Relaxed point defects in Ba4SiP4 (P-43n)

Each is one defect in a periodic cell, named by the atoms that it adds and removes. Nearby atoms may have rearranged, and its site needn't be the most stable one. Unless it was free, the lattice is the bulk crystal's, which may come from another functional.

Ba in place of one P atom (Ba33P31Si8, charge +2, atomic moments summing to 0.3 μB), relaxed in r2SCAN:
72
Lattice="13.0829 0 0 0 13.0829 0 0 0 13.0829" pbc="T T T"
Si 6.536 9.809 0.035
Si 0.052 13.064 0.106
Ba 11.382 4.58 1.231
Ba 1.853 8.489 1.175
P 11.602 1.174 1.289
P 8.013 4.53 1.263
P 7.929 11.152 1.282
P 5.256 2.015 1.409
P 5.244 8.513 1.368
P 1.398 11.823 1.478
Ba 8.437 1.262 1.846
Ba 4.654 11.879 1.815
Ba 1.938 1.917 1.947
Ba 4.853 5.298 1.914
Ba 8.361 7.766 1.901
P 1.473 5.233 2.003
P 11.702 7.811 1.964
Ba 11.445 11.049 2.331
Si 0.055 6.545 3.228
P 11.826 5.102 4.485
P 1.326 7.994 4.476
Ba 8.494 4.642 4.601
Ba 4.669 8.413 4.596
Ba 11.917 1.722 4.664
Ba 1.342 11.327 4.72
Ba 5.37 1.925 4.83
Ba 7.803 11.171 4.764
P 4.554 11.777 5.146
P 8.635 1.345 5.16
P 5.266 5.211 5.209
P 7.901 7.88 5.203
P 2.081 1.459 5.296
Ba 1.955 4.819 5.316
Ba 11.205 8.206 5.337
P 11.108 11.648 5.313
Si 6.593 6.54 6.532
Si 3.314 0.033 6.594
Si 9.822 0.011 6.583
Ba 11.206 4.789 7.706
Ba 1.954 8.262 7.728
P 11.099 1.362 7.945
P 7.922 5.236 7.851
P 5.255 7.824 7.86
P 2.033 11.684 7.897
P 8.533 11.773 7.903
P 4.61 1.255 8.032
Ba 5.212 11.028 8.131
Ba 7.796 1.99 8.29
Ba 4.657 4.602 8.422
Ba 8.533 8.481 8.432
Ba 11.901 11.244 8.359
Ba 1.247 1.755 8.471
P 11.816 7.905 8.512
P 1.357 5.102 8.578
Si 0.051 6.539 9.777
Ba 7.376 11.971 10.833
P 1.422 7.888 11.038
Ba 11.295 2.229 11.102
P 11.69 5.266 11.056
Ba 8.283 5.379 11.149
Ba 4.812 7.734 11.138
Ba 1.782 11.198 11.187
Ba 4.46 1.289 11.383
P 7.936 1.931 11.658
P 5.212 4.477 11.726
P 7.991 8.78 11.685
P 1.265 1.381 11.818
P 4.835 10.894 11.837
Ba 1.812 4.694 11.886
Ba 11.341 8.291 11.851
Ba 10.229 12.155 12.309
Si 6.605 3.23 13.067

Ba in place of one P atom (Ba33P31Si8, charge +4, atomic moments summing to 0.3 μB), relaxed in r2SCAN:
72
Lattice="13.0829 0 0 0 13.0829 0 0 0 13.0829" pbc="T T T"
Si 6.519 3.301 0.005
Si 13.05 13.058 0.017
Ba 11.295 4.657 1.225
Ba 1.698 8.423 1.19
P 5.133 1.985 1.255
P 5.088 8.582 1.324
P 1.268 11.745 1.347
P 11.744 1.306 1.36
P 7.866 4.496 1.421
P 7.787 11.093 1.414
Ba 4.556 11.85 1.712
Ba 8.453 1.223 1.755
Ba 1.84 1.948 1.842
Ba 11.05 11.151 1.83
Ba 4.734 5.41 1.854
Ba 8.238 7.759 1.909
P 1.388 5.222 2.043
P 11.644 7.891 2.059
Si 13.055 6.54 3.277
Ba 5.291 2.168 4.228
Ba 0.88 11.131 4.427
P 11.752 5.116 4.519
Ba 11.83 1.765 4.62
P 1.289 7.938 4.552
Ba 4.577 8.401 4.609
Ba 8.466 4.687 4.655
Ba 7.792 11.088 4.699
P 4.641 11.756 5.139
P 5.226 5.175 5.244
P 8.405 1.417 5.276
P 2.214 1.465 5.329
Ba 1.9 4.841 5.341
P 7.793 7.91 5.253
Ba 11.101 8.243 5.328
P 10.916 11.699 5.271
Si 3 12.714 6.173
Si 6.528 6.541 6.55
Si 9.707 0.062 6.591
Ba 6.002 0.646 7.147
Ba 11.269 4.889 7.711
P 11.199 1.386 7.8
Ba 1.842 8.24 7.766
P 7.88 5.305 7.898
P 5.134 7.739 7.886
P 2.2 11.753 7.942
P 8.391 11.946 8.04
Ba 1.189 1.778 8.49
Ba 4.643 4.688 8.527
Ba 8.498 8.445 8.478
Ba 5.292 10.652 8.471
Ba 11.808 11.35 8.497
P 1.32 5.128 8.585
P 11.761 7.984 8.563
Ba 8.442 2.392 8.686
Si 13.059 6.546 9.845
P 11.624 5.223 11.054
P 1.377 7.861 11.075
Ba 4.725 7.703 11.245
Ba 1.878 11.146 11.234
Ba 11.242 1.948 11.283
Ba 8.266 5.442 11.283
Ba 4.627 1.222 11.364
Ba 8.407 11.921 11.381
P 7.901 8.622 11.746
P 5.156 11.077 11.68
P 1.316 1.297 11.766
P 7.881 2.058 11.753
P 5.124 4.546 11.777
P 11.73 11.766 11.756
Ba 1.725 4.632 11.883
Ba 11.309 8.466 11.883
Si 6.493 9.834 13.079

P in place of one Si atom (Ba64P65Si15, charge +1), relaxed in r2SCAN:
144
Lattice="13.0829 13.0829 0 13.0829 0 -13.0829 0 13.0829 -13.0829" pbc="T T T"
Ba 15.033 15.032 -24.218
Ba 17.881 18.416 -24.248
Ba 21.368 20.831 -24.247
Ba 24.217 24.215 -24.219
Ba 14.285 11.339 -21.522
Ba 11.881 14.827 -21.522
Ba 21.54 17.709 -21.54
Ba 17.708 21.539 -21.54
Ba 18.42 14.998 -21.367
Ba 20.829 24.25 -21.366
P 11.066 11.666 -20.948
P 15.101 14.501 -20.947
P 18.301 18.3 -20.946
P 20.948 20.948 -20.947
Ba 15 17.884 -20.829
Ba 24.249 21.365 -20.83
Si 9.814 13.083 -19.632
Si 16.353 13.083 -19.632
Si 19.624 19.624 -19.624
Ba 15.001 8.28 -18.41
Ba 11.164 17.886 -18.411
Ba 24.247 17.883 -18.421
Ba 15.001 21.366 -18.421
P 15.094 11.667 -18.322
P 11.072 14.499 -18.322
P 20.947 18.302 -18.301
P 18.303 20.947 -18.3
P 8.562 11.772 -18.215
P 17.604 14.395 -18.216
Ba 18.407 11.163 -17.887
Ba 7.76 15.002 -17.888
Ba 20.832 15.002 -17.885
Ba 18.418 24.246 -17.884
Ba 11.87 11.339 -17.704
Ba 14.296 14.827 -17.705
Ba 17.707 17.707 -17.709
Ba 21.542 21.541 -17.71
P 11.771 7.952 -17.602
P 14.395 18.215 -17.603
Si 13.082 6.535 -16.353
Si 13.083 19.63 -16.353
P 11.666 5.218 -15.099
P 14.501 7.847 -15.099
P 11.664 18.32 -15.099
P 14.499 20.948 -15.099
Ba 17.885 7.755 -15
Ba 15 11.165 -15.001
Ba 11.166 15.001 -15.002
Ba 24.218 15.032 -15.032
Ba 8.28 18.41 -15
Ba 21.366 18.42 -15
Ba 17.882 20.828 -15
Ba 15.03 24.217 -15.031
Ba 8.457 11.873 -14.826
Ba 21.52 11.881 -14.827
Ba 4.646 14.284 -14.827
Ba 17.709 14.292 -14.826
P 5.217 11.064 -14.501
P 18.318 11.064 -14.502
P 7.847 15.101 -14.502
P 20.949 15.101 -14.5
P 7.953 8.566 -14.397
P 11.759 11.76 -14.406
P 14.407 14.406 -14.405
P 18.212 17.598 -14.396
Ba 14.825 4.644 -14.286
Ba 11.341 8.459 -14.293
Ba 14.825 17.706 -14.293
Ba 11.341 21.521 -14.286
Si 6.535 9.812 -13.084
Si 19.63 9.813 -13.083
Si 13.083 13.083 -13.083
Si 6.535 16.352 -13.083
Si 19.631 16.352 -13.084
Ba 11.339 4.642 -11.881
Ba 14.825 8.461 -11.874
Ba 11.34 17.705 -11.874
Ba 14.826 21.524 -11.881
P 11.807 1.275 -11.806
P 7.969 4.518 -11.771
P 5.114 8.564 -11.77
P 18.216 8.561 -11.77
P 1.275 11.808 -11.806
P 14.405 11.761 -11.759
P 11.76 14.404 -11.76
P 7.95 17.603 -11.771
P 7.842 11.071 -11.666
P 20.945 11.07 -11.668
P 5.22 15.094 -11.668
P 18.323 15.094 -11.666
Ba 4.642 11.878 -11.342
Ba 17.705 11.87 -11.342
Ba 8.462 14.294 -11.341
Ba 21.524 14.287 -11.341
Ba 8.282 7.759 -11.164
Ba 11.164 11.163 -11.166
Ba 15.002 15.002 -11.166
Ba 17.884 18.406 -11.165
P 14.498 5.22 -11.069
P 11.665 7.844 -11.07
P 14.5 18.322 -11.07
P 11.667 20.945 -11.069
Si 13.083 6.535 -9.815
Si 13.083 19.631 -9.815
P 11.768 5.112 -8.569
P 1.315 7.971 -8.57
P 14.397 7.952 -8.566
P 11.768 18.214 -8.566
Ba 8.458 4.626 -8.458
Ba 4.625 8.457 -8.459
Ba 14.293 11.34 -8.46
Ba 11.874 14.826 -8.46
Ba 7.756 11.167 -8.281
Ba 18.41 14.998 -8.281
P 8.572 1.315 -7.973
P 4.512 11.767 -7.973
P 17.598 11.767 -7.953
P 8.568 14.398 -7.954
P 5.218 5.217 -7.863
P 7.865 7.865 -7.864
Ba 11.167 8.279 -7.757
P 11.067 11.664 -7.847
P 15.101 14.502 -7.846
Ba 15 17.886 -7.757
Si 6.541 6.541 -6.541
Si 9.814 13.083 -6.536
Si 16.353 13.082 -6.536
P 7.864 5.219 -5.218
P 5.22 7.864 -5.218
P 15.095 11.669 -5.22
P 11.071 14.497 -5.22
P 4.519 1.311 -5.113
P 8.565 11.773 -5.113
Ba 4.624 4.623 -4.625
Ba 8.461 8.459 -4.626
Ba 11.877 11.338 -4.643
Ba 14.289 14.828 -4.643
P 1.312 5.113 -4.516
P 11.771 7.971 -4.516
P 1.277 1.277 -1.276
P 5.109 4.512 -1.313
P 7.972 8.57 -1.315
P 11.806 11.806 -1.277
P -0.001 0.001 0

One Si vacancy (Ba64P64Si15, charge -4), relaxed in r2SCAN:
143
Lattice="13.0829 13.0829 0 13.0829 0 -13.0829 0 13.0829 -13.0829" pbc="T T T"
Ba 14.993 15.058 -24.267
Ba 17.872 18.361 -24.208
Ba 21.38 20.83 -24.23
Ba 24.354 24.253 -24.179
Ba 11.838 14.879 -21.576
Ba 17.706 21.546 -21.554
Ba 21.435 17.638 -21.537
Ba 20.846 24.248 -21.368
Ba 14.622 11.652 -21.26
P 14.902 14.826 -21.189
Ba 18.088 14.718 -21.057
P 20.962 20.947 -20.959
P 11.049 11.676 -20.938
P 18.282 18.324 -20.93
Ba 14.965 17.914 -20.846
Ba 24.301 21.404 -20.838
Si 9.81 13.085 -19.625
Si 19.615 19.644 -19.629
Ba 14.966 8.257 -18.404
Ba 11.214 17.846 -18.412
Ba 24.221 17.859 -18.44
Ba 14.989 21.355 -18.42
P 11.057 14.489 -18.311
P 20.951 18.349 -18.289
P 18.309 21.006 -18.326
Ba 18.085 11.446 -18.19
P 8.506 11.783 -18.224
P 14.894 11.346 -18.059
Ba 14.623 14.519 -17.987
P 17.812 14.648 -17.885
Ba 7.766 15.007 -17.882
Ba 18.414 24.255 -17.889
Ba 20.872 15.037 -17.831
Ba 11.834 11.288 -17.671
Ba 17.716 17.726 -17.652
Ba 21.537 21.559 -17.729
P 11.72 7.885 -17.591
P 14.375 18.216 -17.587
Si 13.057 6.49 -16.34
Si 13.074 19.635 -16.343
P 11.644 5.183 -15.085
P 14.479 7.776 -15.071
Ba 11.271 14.996 -15.07
P 11.658 18.328 -15.083
P 14.496 20.951 -15.087
Ba 17.875 7.803 -15.038
Ba 14.99 11.112 -14.981
Ba 24.255 14.979 -15.013
Ba 8.296 18.424 -15.016
Ba 21.374 18.414 -14.992
Ba 17.88 20.82 -15.019
Ba 15.002 24.237 -15.003
Ba 21.491 11.87 -14.863
Ba 8.484 11.899 -14.849
Ba 4.639 14.288 -14.813
Ba 17.744 14.305 -14.797
P 5.26 11.045 -14.562
P 18.329 11.041 -14.492
P 7.881 15.119 -14.508
P 7.983 8.546 -14.44
P 11.756 11.748 -14.359
P 14.425 14.392 -14.384
P 20.99 15.12 -14.427
Ba 14.829 4.606 -14.281
Ba 11.333 8.451 -14.297
P 18.226 17.637 -14.314
Ba 14.834 17.668 -14.348
Ba 11.329 21.558 -14.286
Si 6.568 9.798 -13.136
Si 19.634 9.801 -13.073
Si 13.093 13.09 -13.063
Si 6.551 16.367 -13.093
Si 19.651 16.37 -13.031
Ba 11.332 4.632 -11.87
P 5.147 8.525 -11.852
Ba 14.83 8.481 -11.887
Ba 11.328 17.69 -11.88
P 11.758 1.335 -11.804
P 18.215 8.543 -11.758
P 1.342 11.777 -11.779
P 11.748 14.419 -11.76
P 7.965 17.631 -11.789
Ba 14.835 21.583 -11.82
P 7.979 4.545 -11.727
P 7.903 11.053 -11.741
P 20.959 11.055 -11.658
P 14.399 11.788 -11.701
P 5.25 15.122 -11.675
P 18.348 15.117 -11.605
Ba 4.658 11.861 -11.369
Ba 17.718 11.877 -11.354
Ba 8.411 14.3 -11.304
Ba 21.571 14.271 -11.318
Ba 8.294 7.759 -11.173
Ba 11.171 11.187 -11.151
Ba 15.003 15.015 -11.162
P 14.479 5.314 -11.1
P 11.644 7.899 -11.083
P 14.493 18.3 -11.082
Ba 17.877 18.428 -11.146
P 11.659 20.919 -11.085
Si 13.057 6.595 -9.829
Si 13.074 19.615 -9.825
P 11.719 5.199 -8.577
P 1.297 7.949 -8.583
P 14.364 8.022 -8.578
P 11.744 18.2 -8.575
Ba 4.636 8.441 -8.514
Ba 14.29 11.348 -8.451
Ba 11.863 14.827 -8.461
Ba 8.453 4.613 -8.439
Ba 7.787 11.134 -8.336
P 4.723 11.517 -8.28
Ba 18.418 14.991 -8.277
P 17.598 11.772 -7.971
P 8.514 1.311 -7.943
P 7.87 7.821 -7.876
P 8.577 14.399 -7.95
P 15.11 14.513 -7.852
P 5.224 5.161 -7.837
P 11.113 11.681 -7.846
Ba 11.141 8.308 -7.726
Ba 14.987 17.896 -7.747
Si 6.532 6.526 -6.535
Si 9.815 13.083 -6.542
Si 16.354 13.084 -6.542
P 7.876 5.222 -5.205
P 5.202 7.847 -5.232
P 15.105 11.656 -5.232
P 11.117 14.482 -5.235
P 4.52 1.311 -5.114
P 8.569 11.771 -5.136
Ba 4.621 4.622 -4.613
Ba 8.356 8.529 -4.628
Ba 11.859 11.341 -4.619
Ba 14.294 14.821 -4.63
P 1.278 5.065 -4.508
P 11.748 7.968 -4.509
P 1.318 1.299 -1.38
P 5.128 4.536 -1.326
P 7.969 8.543 -1.295
P 11.748 11.747 -1.32
Si 13.094 13.078 -0.016
